Relaxed structures: Fm-3m Ag(111) on P21/c Ba2TiO4(10-1)

11 cells of Ag(111) on 1 of Ba2TiO4(10-1), with [2-31] along [010]; the film is strained by +3.3% and −2.0% in the plane and −0.3% along its normal. The learned potential PET-MAD placed the film on the substrate, for up to three pairs of terminations. DFT then relaxed up to 6 Å on each side of the interface, with the rest of the substrate held and the rest of the film rigid, and the same atoms of each slab alone.

The strained slab of Fm-3m Ag(111) alone (Ag55), relaxed in r2SCAN+rVV10:
55
Lattice="7.6536 0 0 0 10.497 0 0 0 22.4" pbc="T T F"
Ag 6.438 0.251 6.552
Ag 1.567 1.204 6.553
Ag 4.35 2.159 6.553
Ag 7.133 3.112 6.552
Ag 2.263 4.068 6.553
Ag 5.046 5.022 6.553
Ag 0.175 5.976 6.552
Ag 2.958 6.929 6.552
Ag 5.742 7.885 6.553
Ag 0.871 8.838 6.553
Ag 3.654 9.793 6.553
Ag 4.762 0.526 8.877
Ag 7.545 1.48 8.877
Ag 2.674 2.434 8.877
Ag 5.458 3.388 8.877
Ag 0.587 4.342 8.877
Ag 3.371 5.297 8.877
Ag 6.155 6.252 8.878
Ag 1.283 7.205 8.877
Ag 4.066 8.159 8.877
Ag 6.849 9.115 8.877
Ag 1.979 10.068 8.877
Ag 3.081 0.805 11.203
Ag 5.864 1.759 11.203
Ag 0.993 2.714 11.203
Ag 3.777 3.668 11.203
Ag 6.56 4.622 11.203
Ag 1.689 5.576 11.203
Ag 4.472 6.531 11.203
Ag 7.256 7.485 11.203
Ag 2.385 8.439 11.203
Ag 5.168 9.393 11.203
Ag 0.298 10.348 11.203
Ag 6.286 0.128 13.531
Ag 1.416 1.083 13.531
Ag 4.199 2.037 13.531
Ag 6.982 2.991 13.531
Ag 2.112 3.945 13.531
Ag 4.895 4.9 13.531
Ag 0.024 5.854 13.531
Ag 2.808 6.808 13.531
Ag 5.591 7.762 13.531
Ag 0.72 8.717 13.531
Ag 3.503 9.671 13.531
Ag 4.625 0.405 15.876
Ag 7.409 1.36 15.876
Ag 2.538 2.314 15.876
Ag 5.321 3.268 15.876
Ag 0.451 4.223 15.876
Ag 3.234 5.177 15.876
Ag 6.017 6.131 15.876
Ag 1.147 7.085 15.876
Ag 3.93 8.04 15.876
Ag 6.713 8.994 15.876
Ag 1.842 9.948 15.876
